Relaxed structures from a DFT study of O at the coincidence interface of Ir(111) with bcc Ta(110)

They can include metastable forms and reference structures, such as a clean host or a free molecule. Learned potentials proposed many of the starting structures, and made any amorphous part.

A periodic cell (Ir72OTa40), relaxed in r2SCAN with the first 22 atoms held:
113
Lattice="-4.078 7.0634 0 -6.7967 -7.0634 0 -0.947 -0.6161 22.7645" pbc="T T T"
Ta -8.378 -6.227 19.543
Ta -6.576 -2.019 19.515
Ta -7.019 0.836 19.543
Ta -5.216 5.044 19.515
Ta -5.884 -4.932 19.557
Ta -8.95 -3.5 19.553
Ta -9.434 -0.747 19.55
Ta -3.997 -0.747 19.55
Ta -4.524 2.131 19.557
Ta -7.591 3.563 19.553
Ir -7.077 -4.745 21.827
Ir -8.327 -2.372 21.829
Ir -5.56 -2.445 21.777
Ir -2.89 -2.372 21.829
Ir -2.92 2.25 21.818
Ir -8.357 2.25 21.818
Ir -5.717 2.318 21.827
Ir -4.201 4.618 21.777
Ir -7.022 -0.145 21.869
Ir -1.585 -0.145 21.869
Ir -9.772 0.006 21.919
Ir -4.335 0.006 21.919
Ir -7.444 -4.956 1.336
Ir -8.771 -2.601 1.326
Ir -6.065 -2.57 1.308
Ir -3.333 -2.601 1.333
Ir -10.148 -0.244 1.335
Ir -4.711 -0.245 1.336
Ir -2.025 -0.209 1.349
Ir -6.085 2.108 1.339
Ir -4.706 4.494 1.306
Ir -4.741 -4.903 1.353
Ir -7.462 -0.208 1.351
Ir -3.382 2.16 1.353
Ir -6.092 -5.72 3.542
Ir -7.438 -3.363 3.531
Ir -4.723 -3.347 3.544
Ir -8.806 -1.015 3.541
Ir -6.087 -1.008 3.544
Ir -3.367 -1.014 3.543
Ir -7.452 1.349 3.546
Ir -4.73 1.343 3.544
Ir -2.015 1.35 3.549
Ir -6.074 3.701 3.537
Ir -3.362 3.715 3.539
Ir -4.73 6.056 3.542
Ir -8.81 -4.139 5.749
Ir -6.091 -4.142 5.741
Ir -7.452 -1.791 5.749
Ir -8.817 0.55 5.746
Ir -7.448 2.925 5.746
Ir -4.726 2.917 5.745
Ir -4.732 -1.783 5.758
Ir -2.012 -1.792 5.756
Ir -3.376 0.549 5.754
Ir -6.102 0.566 5.757
Ir -0.665 0.565 5.756
Ir -3.377 5.278 5.755
Ir -7.457 -4.898 7.949
Ir -8.814 2.119 7.911
Ir -6.086 2.161 7.943
Ir -8.831 -2.553 7.961
Ir -6.085 -2.579 7.956
Ir -3.386 -2.555 7.977
Ir -10.206 -0.202 7.967
Ir -7.476 -0.227 7.977
Ir -4.761 -0.199 7.968
Ir -2.036 -0.23 7.995
Ir -3.363 2.101 7.95
Ir -4.72 4.473 7.954
Ir -4.724 -3.426 10.133
Ir -7.454 1.375 10.094
Ir -3.356 3.641 10.135
Ir -6.14 -5.671 10.222
Ir -7.471 -3.256 10.216
Ir -6.155 -1.026 10.22
Ir -1.965 1.337 10.222
Ir -4.787 6.016 10.234
Ir -8.902 -0.964 10.343
Ir -3.47 -0.982 10.314
Ir -4.776 1.384 10.264
Ir -6.09 3.785 10.254
Ta -8.71 1.572 12.422
Ta -7.431 -4.272 12.528
Ta -4.986 -2.762 12.543
Ta -5.139 -0.115 12.5
Ta -10.939 0.032 12.525
Ta -3.064 1.54 12.523
Ta -6.072 2.623 12.5
Ta -3.633 4.364 12.515
Ta -2.393 -1.494 12.562
Ta -7.802 -1.365 12.576
O -6.973 0.635 12.906
Ta -5.922 -4.918 14.898
Ta -8.905 -3.474 14.856
Ta -6.421 -2.121 14.937
Ta -9.458 -0.67 14.918
Ta -3.951 -0.707 14.942
Ta -1.565 0.745 14.893
Ta -4.516 2.134 14.913
Ta -7.537 3.539 14.879
Ta -5.079 4.95 14.896
Ta -6.986 0.726 14.95
Ta -7.414 -4.199 17.2
Ta -4.98 -2.795 17.212
Ta -7.969 -1.355 17.201
Ta -2.516 -1.381 17.199
Ta -10.945 0.045 17.231
Ta -3.059 1.448 17.213
Ta -8.526 1.461 17.233
Ta -6.045 2.839 17.207
Ta -3.625 4.274 17.181
Ta -5.483 0.024 17.265

A periodic cell (Ir72OTa40), relaxed in r2SCAN with the first 22 atoms held:
113
Lattice="-4.078 7.0634 0 -6.7967 -7.0634 0 -0.947 -0.6161 22.7645" pbc="T T T"
Ta -8.378 -6.227 19.543
Ta -6.576 -2.019 19.515
Ta -7.019 0.836 19.543
Ta -5.216 5.044 19.515
Ta -5.884 -4.932 19.557
Ta -8.95 -3.5 19.553
Ta -9.434 -0.747 19.55
Ta -3.997 -0.747 19.55
Ta -4.524 2.131 19.557
Ta -7.591 3.563 19.553
Ir -7.077 -4.745 21.827
Ir -8.327 -2.372 21.829
Ir -5.56 -2.445 21.777
Ir -2.89 -2.372 21.829
Ir -2.92 2.25 21.818
Ir -8.357 2.25 21.818
Ir -5.717 2.318 21.827
Ir -4.201 4.618 21.777
Ir -7.022 -0.145 21.869
Ir -1.585 -0.145 21.869
Ir -9.772 0.006 21.919
Ir -4.335 0.006 21.919
Ir -7.422 -4.975 1.333
Ir -8.75 -2.621 1.333
Ir -6.045 -2.588 1.31
Ir -3.313 -2.622 1.332
Ir -10.129 -0.266 1.332
Ir -4.692 -0.266 1.332
Ir -2.007 -0.229 1.347
Ir -6.064 2.089 1.336
Ir -4.686 4.476 1.307
Ir -7.443 -0.227 1.35
Ir -8.797 2.142 1.355
Ir -3.36 2.144 1.35
Ir -6.057 -5.753 3.539
Ir -7.398 -3.399 3.543
Ir -4.687 -3.381 3.545
Ir -8.77 -1.047 3.54
Ir -6.054 -1.039 3.541
Ir -3.333 -1.044 3.543
Ir -7.417 1.32 3.543
Ir -4.693 1.314 3.538
Ir -1.983 1.315 3.532
Ir -6.041 3.668 3.544
Ir -3.33 3.68 3.546
Ir -4.697 6.024 3.541
Ir -7.416 -6.542 5.748
Ir -8.761 -4.19 5.745
Ir -10.124 -1.827 5.748
Ir -7.397 -1.838 5.75
Ir -8.766 0.508 5.747
Ir -6.055 0.527 5.748
Ir -3.329 0.512 5.749
Ir -6.038 -4.194 5.753
Ir -4.683 -1.828 5.753
Ir -1.965 -1.833 5.76
Ir -7.404 2.879 5.758
Ir -4.687 2.875 5.751
Ir -6.004 -2.653 7.947
Ir -8.766 -2.639 7.936
Ir -8.742 2.05 7.947
Ir -3.314 2.06 7.937
Ir -7.406 -4.971 7.964
Ir -3.328 -2.612 7.972
Ir -7.397 -0.273 7.958
Ir -1.983 -0.275 7.992
Ir -10.151 -0.248 7.952
Ir -4.702 -0.241 7.951
Ir -6.042 2.101 7.978
Ir -4.655 4.418 7.95
Ir -8.785 -1.096 10.076
Ir -6.035 -5.772 10.235
Ir -4.623 -3.51 10.184
Ir -7.377 -3.351 10.158
Ir -6.049 -1.112 10.221
Ir -3.408 -1.052 10.237
Ir -4.689 1.319 10.235
Ir -3.278 3.571 10.221
Ir -6.021 3.733 10.182
Ir -4.671 5.971 10.242
Ir -1.884 1.257 10.3
Ir -7.344 1.228 10.35
Ta -7.725 -1.414 12.426
Ta -7.216 -6.788 12.506
Ta -4.996 -2.665 12.525
Ta -5.502 0.13 12.527
Ta -3.177 1.605 12.529
Ta -6.096 2.829 12.526
Ta -3.636 4.549 12.51
Ta -7.473 -4.138 12.557
Ta -2.496 -1.423 12.551
Ta -8.644 1.497 12.554
O -9.49 -0.547 12.899
Ta -5.978 -4.827 14.932
Ta -8.954 -3.418 14.89
Ta -6.479 -2.025 14.894
Ta -9.49 -0.596 14.946
Ta -4.038 -0.619 14.9
Ta -7.018 0.802 14.919
Ta -1.655 0.83 14.938
Ta -4.595 2.226 14.89
Ta -7.588 3.606 14.865
Ta -5.165 5.044 14.924
Ta -7.434 -4.164 17.222
Ta -5.002 -2.759 17.187
Ta -7.974 -1.342 17.222
Ta -2.564 -1.329 17.206
Ta -5.531 0.057 17.231
Ta -8.528 1.476 17.211
Ta -3.108 1.496 17.206
Ta -6.069 2.892 17.195
Ta -3.649 4.331 17.194
Ta -10.99 0.082 17.264

A periodic cell (Ir72OTa40), relaxed in r2SCAN with the first 22 atoms held:
113
Lattice="-4.078 7.0634 0 -6.7967 -7.0634 0 -0.947 -0.6161 22.7645" pbc="T T T"
Ta -8.378 -6.227 19.543
Ta -6.576 -2.019 19.515
Ta -7.019 0.836 19.543
Ta -5.216 5.044 19.515
Ta -5.884 -4.932 19.557
Ta -8.95 -3.5 19.553
Ta -9.434 -0.747 19.55
Ta -3.997 -0.747 19.55
Ta -4.524 2.131 19.557
Ta -7.591 3.563 19.553
Ir -7.077 -4.745 21.827
Ir -8.327 -2.372 21.829
Ir -5.56 -2.445 21.777
Ir -2.89 -2.372 21.829
Ir -2.92 2.25 21.818
Ir -8.357 2.25 21.818
Ir -5.717 2.318 21.827
Ir -4.201 4.618 21.777
Ir -7.022 -0.145 21.869
Ir -1.585 -0.145 21.869
Ir -9.772 0.006 21.919
Ir -4.335 0.006 21.919
Ir -7.439 -4.965 1.336
Ir -8.764 -2.611 1.331
Ir -6.059 -2.579 1.305
Ir -3.326 -2.61 1.334
Ir -10.143 -0.254 1.329
Ir -4.704 -0.253 1.335
Ir -7.457 -0.215 1.346
Ir -6.078 2.099 1.338
Ir -4.699 4.485 1.31
Ir -2.018 -0.216 1.351
Ir -8.813 2.151 1.351
Ir -3.375 2.152 1.354
Ir -6.081 -5.734 3.542
Ir -7.427 -3.377 3.54
Ir -4.714 -3.363 3.54
Ir -8.796 -1.028 3.531
Ir -6.082 -1.023 3.534
Ir -3.358 -1.026 3.543
Ir -7.444 1.334 3.547
Ir -4.719 1.33 3.544
Ir -2.003 1.336 3.544
Ir -6.064 3.686 3.541
Ir -3.352 3.701 3.548
Ir -4.716 6.044 3.54
Ir -6.073 -4.167 5.747
Ir -7.443 -1.807 5.75
Ir -4.721 -1.799 5.74
Ir -8.806 0.532 5.745
Ir -6.09 0.548 5.749
Ir -7.432 2.904 5.748
Ir -4.709 2.898 5.749
Ir -8.793 -4.161 5.759
Ir -10.158 -1.803 5.758
Ir -1.994 -1.806 5.751
Ir -3.361 0.536 5.754
Ir -0.654 0.55 5.763
Ir -6.075 -2.6 7.917
Ir -3.38 -2.562 7.936
Ir -8.779 2.076 7.936
Ir -6.075 2.125 7.944
Ir -4.698 4.454 7.949
Ir -7.428 -4.926 7.977
Ir -8.815 -2.58 7.984
Ir -7.463 -0.25 7.978
Ir -2.012 -0.25 7.993
Ir -10.186 -0.217 7.968
Ir -4.752 -0.227 7.957
Ir -3.335 2.083 7.952
Ir -4.707 -3.425 10.061
Ir -6.091 3.732 10.107
Ir -7.42 -3.294 10.216
Ir -6.121 -1.049 10.215
Ir -4.723 1.349 10.238
Ir -1.93 1.303 10.238
Ir -3.354 3.609 10.182
Ir -6.084 -5.697 10.284
Ir -8.899 -1.009 10.264
Ir -3.441 -1.005 10.299
Ir -7.385 1.309 10.252
Ir -4.779 5.978 10.283
Ta -5.257 -2.624 12.419
Ta -5.755 2.723 12.441
Ta -7.472 -4.276 12.543
Ta -2.445 -1.532 12.549
Ta -10.925 0.08 12.531
Ta -5.49 0.051 12.535
Ta -3.079 1.43 12.526
Ta -8.524 1.636 12.508
Ta -7.917 -1.336 12.563
Ta -3.566 4.408 12.553
O -7.544 3.597 12.878
Ta -5.955 -4.884 14.91
Ta -8.914 -3.478 14.896
Ta -6.484 -2.061 14.905
Ta -4.016 -0.663 14.918
Ta -9.448 -0.629 14.905
Ta -1.578 0.741 14.891
Ta -7.002 0.766 14.915
Ta -4.527 2.152 14.909
Ta -7.551 3.58 14.918
Ta -5.062 4.981 14.925
Ta -7.414 -4.185 17.211
Ta -5.014 -2.763 17.219
Ta -2.542 -1.376 17.198
Ta -7.984 -1.347 17.199
Ta -10.953 0.048 17.225
Ta -5.513 0.045 17.241
Ta -8.511 1.485 17.207
Ta -3.066 1.457 17.205
Ta -6.031 2.853 17.235
Ta -3.63 4.28 17.203

A periodic cell (Ir71OTa40), relaxed in r2SCAN with the first 22 atoms held:
112
Lattice="-4.078 7.0634 0 -6.7967 -7.0634 0 -0.947 -0.6161 22.7645" pbc="T T T"
Ta -8.378 -6.227 19.543
Ta -6.576 -2.019 19.515
Ta -7.019 0.836 19.543
Ta -5.216 5.044 19.515
Ta -5.884 -4.932 19.557
Ta -8.95 -3.5 19.553
Ta -9.434 -0.747 19.55
Ta -3.997 -0.747 19.55
Ta -4.524 2.131 19.557
Ta -7.591 3.563 19.553
Ir -7.077 -4.745 21.827
Ir -8.327 -2.372 21.829
Ir -5.56 -2.445 21.777
Ir -2.89 -2.372 21.829
Ir -2.92 2.25 21.818
Ir -8.357 2.25 21.818
Ir -5.717 2.318 21.827
Ir -4.201 4.618 21.777
Ir -7.022 -0.145 21.869
Ir -1.585 -0.145 21.869
Ir -9.772 0.006 21.919
Ir -4.335 0.006 21.919
Ir -7.453 -4.955 1.346
Ir -8.778 -2.601 1.336
Ir -6.073 -2.57 1.316
Ir -3.341 -2.598 1.345
Ir -10.156 -0.244 1.34
Ir -4.719 -0.242 1.347
Ir -6.092 2.109 1.347
Ir -4.714 4.495 1.318
Ir -4.748 -4.902 1.361
Ir -7.471 -0.208 1.355
Ir -2.034 -0.208 1.36
Ir -3.39 2.159 1.363
Ir -7.449 -3.361 3.549
Ir -4.737 -3.349 3.549
Ir -8.821 -1.014 3.549
Ir -6.089 3.702 3.55
Ir -6.105 -5.72 3.556
Ir -6.112 -1.008 3.563
Ir -3.378 -1.005 3.579
Ir -4.742 1.343 3.554
Ir -7.466 1.352 3.561
Ir -2.027 1.355 3.559
Ir -3.377 3.715 3.562
Ir -4.742 6.057 3.553
Ir -6.108 -4.144 5.767
Ir -7.477 -1.787 5.773
Ir -4.758 -1.778 5.764
Ir -2.027 -1.791 5.776
Ir -8.835 0.552 5.769
Ir -6.117 0.572 5.769
Ir -3.394 0.569 5.784
Ir -0.683 0.568 5.78
Ir -7.465 2.929 5.766
Ir -4.737 2.923 5.766
Ir -2.028 2.927 5.782
Ir -3.398 5.279 5.777
Ir -7.488 -4.895 8
Ir -8.875 -2.555 8.006
Ir -6.12 -2.572 7.963
Ir -3.451 -2.533 7.954
Ir -10.218 -0.216 7.993
Ir -7.494 -0.22 8.011
Ir -4.788 -0.167 7.998
Ir -2.058 -0.225 8.005
Ir -8.812 2.105 7.953
Ir -6.099 2.173 7.96
Ir -3.371 2.159 8.021
Ir -4.747 4.465 7.997
Ir -6.225 3.798 10.14
Ir -4.788 -3.422 10.158
Ir -7.528 -3.293 10.186
Ir -6.171 -1.053 10.249
Ir -1.912 1.262 10.247
Ir -4.734 1.373 10.2
Ir -4.784 5.969 10.221
Ir -6.114 -5.675 10.263
Ir -8.935 -1 10.289
Ir -3.498 -0.997 10.329
Ir -7.411 1.339 10.264
O -4.083 2.858 11.528
Ta -3.399 4.511 12.29
Ta -7.332 -4.242 12.518
Ta -2.326 -1.462 12.526
Ta -7.737 -1.355 12.54
Ta -10.904 0.105 12.509
Ta -8.525 1.507 12.535
Ta -5.927 2.767 12.516
Ta -4.86 -2.713 12.556
Ta -5.379 0.002 12.551
Ta -3.022 1.452 12.558
Ta -8.888 -3.481 14.794
Ta -5 4.95 14.818
Ta -5.882 -4.904 14.896
Ta -6.414 -2.091 14.899
Ta -9.391 -0.667 14.856
Ta -3.935 -0.692 14.9
Ta -6.966 0.744 14.886
Ta -1.517 0.737 14.906
Ta -4.511 2.126 14.929
Ta -7.486 3.554 14.865
Ta -7.394 -4.199 17.186
Ta -4.967 -2.788 17.187
Ta -7.96 -1.37 17.179
Ta -2.504 -1.377 17.18
Ta -10.925 0.032 17.209
Ta -5.492 0.029 17.23
Ta -8.492 1.453 17.194
Ta -3.043 1.452 17.201
Ta -6.03 2.857 17.198
Ta -3.608 4.277 17.159

A slab (Ir72OTa40), relaxed in r2SCAN with the first 22 atoms held:
113
Lattice="-4.078 7.0634 0 -6.7967 -7.0634 0 0 0 33.3" pbc="T T F"
Ta -5.884 -4.932 13.444
Ta -3.513 -3.5 13.44
Ta -6.576 -2.019 13.402
Ta -9.434 -0.747 13.437
Ta -3.997 -0.747 13.437
Ta -7.019 0.836 13.43
Ta -1.581 0.836 13.43
Ta -4.524 2.131 13.444
Ta -2.153 3.563 13.44
Ta -5.216 5.044 13.402
Ir -7.077 -4.745 15.714
Ir -8.327 -2.372 15.716
Ir -5.56 -2.445 15.664
Ir -2.89 -2.372 15.716
Ir -2.92 2.25 15.705
Ir -8.357 2.25 15.705
Ir -5.717 2.318 15.714
Ir -4.201 4.618 15.664
Ir -7.022 -0.145 15.756
Ir -1.585 -0.145 15.756
Ir -9.772 0.006 15.806
Ir -4.335 0.006 15.806
O -7.887 2.881 5.383
Ta -4.949 -2.868 6.425
Ta -8.584 1.239 6.42
Ta -6.137 2.863 6.444
Ta -7.463 -4.26 6.527
Ta -7.928 -1.502 6.479
Ta -2.55 -1.278 6.547
Ta -5.55 0.027 6.512
Ta -0.165 -0.014 6.479
Ta -3.147 1.498 6.515
Ta -3.623 4.279 6.48
Ta -5.927 -4.926 8.729
Ta -9.472 -0.677 8.721
Ta -7.035 0.73 8.737
Ta -5.132 4.984 8.747
Ta -3.497 -3.5 8.754
Ta -6.479 -2.1 8.752
Ta -4.054 -0.66 8.758
Ta -1.604 0.753 8.758
Ta -4.592 2.164 8.768
Ta -2.14 3.572 8.757
Ta -7.409 -4.207 11.081
Ta -5.005 -2.78 11.068
Ta -7.988 -1.372 11.074
Ta -2.55 -1.357 11.085
Ta -5.532 0.041 11.098
Ta -0.086 0.041 11.102
Ta -8.522 1.457 11.076
Ta -3.088 1.468 11.097
Ta -6.058 2.866 11.082
Ta -3.649 4.289 11.07
Ir -5.674 -5.524 18.011
Ir -7 -3.19 17.967
Ir -4.269 -3.219 17.991
Ir -5.647 -0.862 17.995
Ir -8.398 -0.828 18.01
Ir -2.961 -0.828 18.01
Ir -7.021 1.488 17.994
Ir -4.315 1.54 18.011
Ir -1.583 1.488 17.995
Ir -2.909 3.844 17.991
Ir -5.641 3.873 17.967
Ir -4.288 6.202 17.995
Ir -7.016 -6.34 20.205
Ir -8.362 -3.982 20.204
Ir -5.649 -3.972 20.206
Ir -9.733 -1.636 20.206
Ir -7.015 -1.63 20.208
Ir -4.295 -1.636 20.206
Ir -1.578 -1.63 20.208
Ir -8.379 0.729 20.206
Ir -5.657 0.724 20.205
Ir -2.942 0.729 20.206
Ir -7.003 3.081 20.204
Ir -4.29 3.091 20.206
Ir -7.013 -4.766 22.427
Ir -8.371 -2.413 22.435
Ir -5.651 -2.414 22.432
Ir -2.934 -2.413 22.435
Ir -9.729 -0.058 22.431
Ir -7.011 -0.057 22.432
Ir -4.292 -0.058 22.431
Ir -1.574 -0.057 22.432
Ir -8.369 2.296 22.431
Ir -5.653 2.297 22.427
Ir -2.931 2.296 22.431
Ir -4.292 4.649 22.432
Ir -5.652 -5.551 24.639
Ir -7.01 -3.198 24.64
Ir -4.291 -3.198 24.642
Ir -8.372 -0.843 24.64
Ir -5.652 -0.843 24.641
Ir -2.934 -0.843 24.64
Ir -7.011 1.511 24.638
Ir -4.293 1.512 24.639
Ir -1.573 1.511 24.638
Ir -5.651 3.866 24.64
Ir -2.932 3.866 24.642
Ir -4.292 6.22 24.641
Ir -7.013 -6.333 26.811
Ir -8.372 -3.982 26.812
Ir -5.653 -3.981 26.811
Ir -9.732 -1.625 26.811
Ir -7.013 -1.627 26.811
Ir -4.295 -1.625 26.811
Ir -1.575 -1.627 26.811
Ir -8.37 0.727 26.81
Ir -5.653 0.73 26.811
Ir -2.932 0.727 26.81
Ir -7.012 3.081 26.812
Ir -4.294 3.082 26.811

A slab (Ir72OTa40), relaxed in r2SCAN with the first 22 atoms held:
113
Lattice="-4.078 7.0634 0 -6.7967 -7.0634 0 0 0 33.3" pbc="T T F"
Ta -5.884 -4.932 13.444
Ta -3.513 -3.5 13.44
Ta -6.576 -2.019 13.402
Ta -9.434 -0.747 13.437
Ta -3.997 -0.747 13.437
Ta -7.019 0.836 13.43
Ta -1.581 0.836 13.43
Ta -4.524 2.131 13.444
Ta -2.153 3.563 13.44
Ta -5.216 5.044 13.402
Ir -7.077 -4.745 15.714
Ir -8.327 -2.372 15.716
Ir -5.56 -2.445 15.664
Ir -2.89 -2.372 15.716
Ir -2.92 2.25 15.705
Ir -8.357 2.25 15.705
Ir -5.717 2.318 15.714
Ir -4.201 4.618 15.664
Ir -7.022 -0.145 15.756
Ir -1.585 -0.145 15.756
Ir -9.772 0.006 15.806
Ir -4.335 0.006 15.806
Ta -7.44 -4.192 6.504
Ta -4.983 -2.78 6.5
Ta -7.979 -1.367 6.505
Ta -2.542 -1.367 6.505
Ta -5.535 0.045 6.504
Ta -0.097 0.045 6.503
Ta -8.525 1.455 6.509
Ta -3.088 1.455 6.509
Ta -6.081 2.871 6.504
Ta -3.624 4.283 6.502
Ta -3.496 -3.488 8.744
Ta -2.136 3.575 8.745
Ta -5.939 -4.899 8.756
Ta -6.486 -2.077 8.752
Ta -9.479 -0.661 8.752
Ta -4.04 -0.661 8.752
Ta -7.024 0.751 8.755
Ta -1.586 0.751 8.755
Ta -4.58 2.164 8.755
Ta -5.128 4.986 8.753
Ta -7.417 -4.2 11.082
Ta -5.003 -2.777 11.066
Ta -7.988 -1.365 11.078
Ta -2.551 -1.365 11.079
Ta -5.527 0.04 11.102
Ta -0.09 0.041 11.102
Ta -8.524 1.461 11.087
Ta -3.087 1.461 11.087
Ta -6.058 2.863 11.081
Ta -3.644 4.287 11.066
Ir -5.677 -5.526 18.013
Ir -7 -3.189 17.967
Ir -4.269 -3.22 17.99
Ir -5.647 -0.861 17.994
Ir -8.398 -0.829 18.008
Ir -2.961 -0.828 18.01
Ir -7.021 1.488 17.992
Ir -4.315 1.54 18.01
Ir -1.582 1.487 17.996
Ir -2.909 3.847 17.994
Ir -5.641 3.873 17.966
Ir -4.288 6.202 17.991
Ir -7.018 -6.336 20.206
Ir -8.363 -3.982 20.202
Ir -5.648 -3.971 20.204
Ir -9.73 -1.639 20.205
Ir -7.014 -1.63 20.206
Ir -4.296 -1.636 20.207
Ir -1.583 -1.634 20.205
Ir -8.374 0.731 20.209
Ir -5.658 0.724 20.204
Ir -2.946 0.728 20.207
Ir -7.003 3.08 20.203
Ir -4.291 3.091 20.207
Ir -7.011 -4.767 22.434
Ir -8.373 -2.411 22.442
Ir -5.652 -2.414 22.427
Ir -2.932 -2.409 22.442
Ir -9.738 -0.066 22.4
Ir -7.017 -0.057 22.439
Ir -4.29 -0.059 22.438
Ir -1.563 -0.051 22.415
Ir -8.371 2.291 22.438
Ir -5.654 2.297 22.425
Ir -2.932 2.294 22.43
Ir -4.293 4.652 22.432
Ir -7.007 -3.196 24.63
Ir -4.297 -3.196 24.63
Ir -5.653 -0.847 24.63
Ir -7.013 1.509 24.639
Ir -4.292 1.511 24.635
Ir -1.572 1.506 24.632
Ir -5.655 3.867 24.635
Ir -2.929 3.87 24.639
Ir -4.29 6.224 24.631
Ir -5.653 -5.539 24.652
Ir -2.949 -0.853 24.653
Ir -8.359 -0.85 24.654
Ir -7.011 -6.321 26.802
Ir -8.418 -4.012 26.805
Ir -9.725 -1.633 26.803
Ir -1.58 -1.622 26.803
Ir -8.373 0.73 26.805
Ir -2.931 0.708 26.805
Ir -5.651 0.776 26.807
Ir -6.973 3.061 26.809
Ir -4.291 3.099 26.812
Ir -5.651 -4.024 26.882
Ir -7.044 -1.6 26.881
Ir -4.269 -1.608 26.877
O -5.655 -2.416 28.133

A slab (Ir72OTa40), relaxed in r2SCAN with the first 22 atoms held:
113
Lattice="-4.078 7.0634 0 -6.7967 -7.0634 0 0 0 33.3" pbc="T T F"
Ta -5.884 -4.932 13.444
Ta -3.513 -3.5 13.44
Ta -6.576 -2.019 13.402
Ta -9.434 -0.747 13.437
Ta -3.997 -0.747 13.437
Ta -7.019 0.836 13.43
Ta -1.581 0.836 13.43
Ta -4.524 2.131 13.444
Ta -2.153 3.563 13.44
Ta -5.216 5.044 13.402
Ir -7.077 -4.745 15.714
Ir -8.327 -2.372 15.716
Ir -5.56 -2.445 15.664
Ir -2.89 -2.372 15.716
Ir -2.92 2.25 15.705
Ir -8.357 2.25 15.705
Ir -5.717 2.318 15.714
Ir -4.201 4.618 15.664
Ir -7.022 -0.145 15.756
Ir -1.585 -0.145 15.756
Ir -9.772 0.006 15.806
Ir -4.335 0.006 15.806
Ta -7.439 -4.193 6.504
Ta -4.983 -2.781 6.502
Ta -7.978 -1.367 6.507
Ta -2.541 -1.367 6.506
Ta -5.534 0.044 6.505
Ta -0.096 0.044 6.504
Ta -8.524 1.454 6.51
Ta -3.087 1.454 6.51
Ta -6.079 2.87 6.504
Ta -3.624 4.282 6.502
Ta -3.495 -3.488 8.745
Ta -2.135 3.575 8.745
Ta -5.938 -4.899 8.756
Ta -6.485 -2.077 8.753
Ta -9.478 -0.661 8.753
Ta -4.039 -0.661 8.753
Ta -7.024 0.75 8.756
Ta -1.585 0.75 8.755
Ta -4.579 2.164 8.756
Ta -5.127 4.986 8.753
Ta -7.417 -4.201 11.082
Ta -5.003 -2.777 11.067
Ta -7.987 -1.365 11.079
Ta -2.549 -1.365 11.08
Ta -5.526 0.04 11.102
Ta -0.089 0.04 11.103
Ta -8.524 1.46 11.088
Ta -3.086 1.46 11.088
Ta -6.058 2.863 11.082
Ta -3.644 4.286 11.067
Ir -5.675 -5.524 18.012
Ir -6.999 -3.19 17.964
Ir -4.27 -3.22 17.987
Ir -5.647 -0.86 17.997
Ir -8.399 -0.828 18.009
Ir -2.961 -0.826 18.012
Ir -7.019 1.488 17.995
Ir -4.316 1.539 18.012
Ir -1.584 1.488 17.995
Ir -2.909 3.844 17.99
Ir -5.641 3.872 17.97
Ir -4.287 6.202 17.994
Ir -7.017 -6.34 20.205
Ir -8.362 -3.981 20.203
Ir -5.65 -3.972 20.205
Ir -9.733 -1.636 20.206
Ir -7.017 -1.63 20.207
Ir -4.296 -1.637 20.205
Ir -1.578 -1.63 20.206
Ir -8.383 0.728 20.205
Ir -5.658 0.724 20.208
Ir -2.939 0.728 20.207
Ir -7.004 3.081 20.205
Ir -4.289 3.094 20.209
Ir -7.015 -4.765 22.427
Ir -8.372 -2.415 22.434
Ir -5.651 -2.412 22.431
Ir -2.935 -2.413 22.434
Ir -9.726 -0.055 22.432
Ir -7.011 -0.058 22.432
Ir -4.294 -0.058 22.434
Ir -1.578 -0.054 22.433
Ir -8.367 2.298 22.428
Ir -5.655 2.296 22.433
Ir -2.93 2.296 22.43
Ir -4.292 4.644 22.433
Ir -5.661 -5.558 24.646
Ir -7.012 -3.197 24.629
Ir -4.293 -3.197 24.631
Ir -8.385 -0.846 24.649
Ir -5.654 -0.847 24.639
Ir -2.922 -0.848 24.648
Ir -7.015 1.511 24.63
Ir -4.29 1.513 24.62
Ir -5.649 3.881 24.648
Ir -4.292 6.222 24.601
Ir -1.566 1.504 24.65
Ir -2.935 3.878 24.652
Ir -8.37 -3.981 26.813
Ir -5.652 -3.988 26.808
Ir -7.013 -1.622 26.808
Ir -4.3 -1.634 26.805
Ir -5.654 0.722 26.805
Ir -2.966 0.745 26.801
Ir -8.333 0.755 26.802
Ir -4.298 3.042 26.8
Ir -7.016 3.094 26.806
Ir -7.014 -6.284 26.885
Ir -9.695 -1.653 26.884
Ir -1.609 -1.647 26.883
O -4.291 6.227 28.119
